Relaxed structures: CuAu(101) on MoC(10−11) (tungsten carbide structure)

The metal film is strained to fit the substrate, and the learned potential PET-MAD placed it. DFT then relaxed the substrate's upper half and the film's two nearest planes, with the rest of the film rigid.

The strained film alone (24 Au and 24 Cu atoms), relaxed in r2SCAN+rVV10:
48
Lattice="-5.0894 2.7121 0 -7.9627 -10.8484 0 0 0 27.7977" pbc="T T F"
Au -6.922 -7.806 15.507
Au -9.446 -6.395 15.495
Au -5.094 -3.696 15.495
Au -7.656 -2.382 15.52
Au -0.741 -0.997 15.491
Au -3.295 0.329 15.515
Cu -9.127 -9.087 15.59
Cu -11.598 -7.777 15.579
Cu -4.774 -6.355 15.574
Cu -7.242 -5.061 15.576
Cu -2.89 -2.361 15.598
Cu -5.501 -0.947 15.586
Cu -8.374 -7.405 17.723
Cu -10.876 -6.062 17.727
Cu -4.021 -4.695 17.726
Cu -6.52 -3.357 17.729
Cu -2.169 -0.64 17.729
Cu -4.759 0.73 17.72
Au -7.978 -10.097 17.762
Au -10.542 -8.784 17.798
Au -6.191 -6.071 17.801
Au -8.714 -4.678 17.771
Au -4.359 -1.974 17.779
Au -6.92 -0.656 17.806
Cu -9.395 -9.711 19.965
Cu -11.94 -8.355 19.965
Au -7.22 -8.355 19.965
Au -9.764 -6.999 19.965
Cu -7.589 -5.643 19.965
Cu -10.133 -4.287 19.965
Au -5.414 -4.286 19.965
Au -7.958 -2.93 19.965
Cu -3.238 -2.93 19.965
Cu -5.783 -1.574 19.965
Au -3.607 -0.218 19.965
Au -6.152 1.138 19.965
Cu -8.684 -8.11 22.181
Cu -11.229 -6.754 22.181
Au -6.509 -6.754 22.181
Au -9.054 -5.398 22.181
Cu -4.334 -5.398 22.181
Cu -6.878 -4.042 22.181
Au -4.703 -2.686 22.181
Au -7.248 -1.33 22.181
Cu -2.528 -1.33 22.181
Cu -5.072 0.026 22.181
Au -0.352 0.026 22.181
Au -2.897 1.382 22.181

The substrate's slab alone (35 C and 35 Mo atoms), relaxed in r2SCAN+rVV10:
70
Lattice="-5.0894 2.7121 0 -7.9627 -10.8484 0 0 0 27.7977" pbc="T T F"
C -12.048 -7.75 5.5
C -8.002 -7.75 5.5
C -9.046 -5.038 5.5
C -5 -5.038 5.5
C -6.044 -2.326 5.5
C -1.998 -2.326 5.5
C -3.042 0.386 5.5
Mo -8.837 -9.629 5.746
Mo -9.88 -6.916 5.746
Mo -5.835 -6.916 5.746
Mo -6.878 -4.204 5.746
Mo -7.922 -1.492 5.746
Mo -3.876 -1.492 5.746
Mo -4.92 1.22 5.746
C -9.83 -8.454 7.317
C -10.874 -5.742 7.317
C -6.828 -5.742 7.317
C -7.871 -3.029 7.317
C -3.826 -3.029 7.317
C -4.869 -0.317 7.317
C -0.824 -0.317 7.317
Mo -11.874 -7.683 7.6
Mo -7.828 -7.683 7.6
Mo -8.872 -4.971 7.6
Mo -4.826 -4.971 7.6
Mo -5.87 -2.259 7.6
Mo -1.824 -2.259 7.6
Mo -2.868 0.453 7.6
C -7.769 -9.217 9.179
C -8.813 -6.505 9.179
C -9.857 -3.793 9.179
C -5.811 -3.793 9.179
C -6.855 -1.081 9.179
C -2.809 -1.081 9.179
C -3.853 1.631 9.179
Mo -9.773 -8.431 9.493
Mo -10.817 -5.719 9.493
Mo -6.771 -5.719 9.493
Mo -7.815 -3.007 9.493
Mo -3.769 -3.007 9.493
Mo -4.813 -0.295 9.493
Mo -0.767 -0.295 9.493
C -10.765 -7.256 11.086
C -6.719 -7.256 11.086
C -7.763 -4.543 11.086
C -3.717 -4.543 11.086
C -4.761 -1.831 11.086
C -5.804 0.881 11.086
C -1.759 0.881 11.086
Mo -7.706 -9.192 11.364
Mo -8.749 -6.48 11.364
Mo -9.793 -3.768 11.364
Mo -5.747 -3.768 11.364
Mo -6.791 -1.056 11.364
Mo -2.745 -1.056 11.364
Mo -3.789 1.656 11.364
C -12.741 -8.016 12.939
C -8.696 -8.016 12.939
C -9.739 -5.304 12.939
C -5.693 -5.304 12.939
C -6.737 -2.592 12.939
C -2.691 -2.592 12.939
C -3.735 0.12 12.939
Mo -9.647 -9.941 13.157
Mo -10.691 -7.229 13.157
Mo -6.645 -7.229 13.157
Mo -7.688 -4.517 13.157
Mo -3.643 -4.517 13.157
Mo -4.686 -1.804 13.157
Mo -5.73 0.908 13.157

The strained film alone (24 Au and 24 Cu atoms), relaxed in r2SCAN+rVV10:
48
Lattice="-5.0894 2.7121 0 -7.9627 -10.8484 0 0 0 27.7977" pbc="T T F"
Cu -9.282 -9.502 15.431
Au -7.104 -8.17 15.371
Cu -11.826 -8.146 15.431
Au -9.648 -6.814 15.371
Cu -7.475 -5.434 15.431
Cu -10.02 -4.078 15.431
Au -5.298 -4.102 15.371
Au -7.842 -2.746 15.371
Cu -3.125 -2.722 15.431
Cu -5.669 -1.366 15.431
Au -3.492 -0.034 15.371
Au -6.036 1.322 15.371
Au -8.129 -10.423 17.644
Au -10.674 -9.067 17.644
Cu -8.496 -7.717 17.596
Cu -11.041 -6.361 17.596
Au -6.324 -6.355 17.644
Au -8.868 -4.999 17.644
Cu -4.145 -5.004 17.596
Cu -6.69 -3.648 17.596
Au -4.517 -2.287 17.644
Au -7.062 -0.931 17.644
Cu -2.339 -0.936 17.596
Cu -4.884 0.42 17.596
Cu -9.473 -9.896 19.83
Cu -12.018 -8.54 19.83
Au -7.298 -8.54 19.83
Au -9.843 -7.184 19.83
Cu -7.667 -5.828 19.83
Cu -10.212 -4.472 19.83
Au -5.492 -4.472 19.83
Au -8.037 -3.116 19.83
Cu -3.317 -3.116 19.83
Cu -5.861 -1.76 19.83
Au -3.686 -0.404 19.83
Au -6.231 0.952 19.83
Cu -8.763 -8.296 22.046
Cu -11.308 -6.939 22.046
Au -6.588 -6.939 22.046
Au -9.132 -5.583 22.046
Cu -4.412 -5.583 22.046
Cu -6.957 -4.227 22.046
Au -4.782 -2.871 22.046
Au -7.326 -1.515 22.046
Cu -2.606 -1.515 22.046
Cu -5.151 -0.159 22.046
Au -0.431 -0.159 22.046
Au -2.976 1.197 22.046
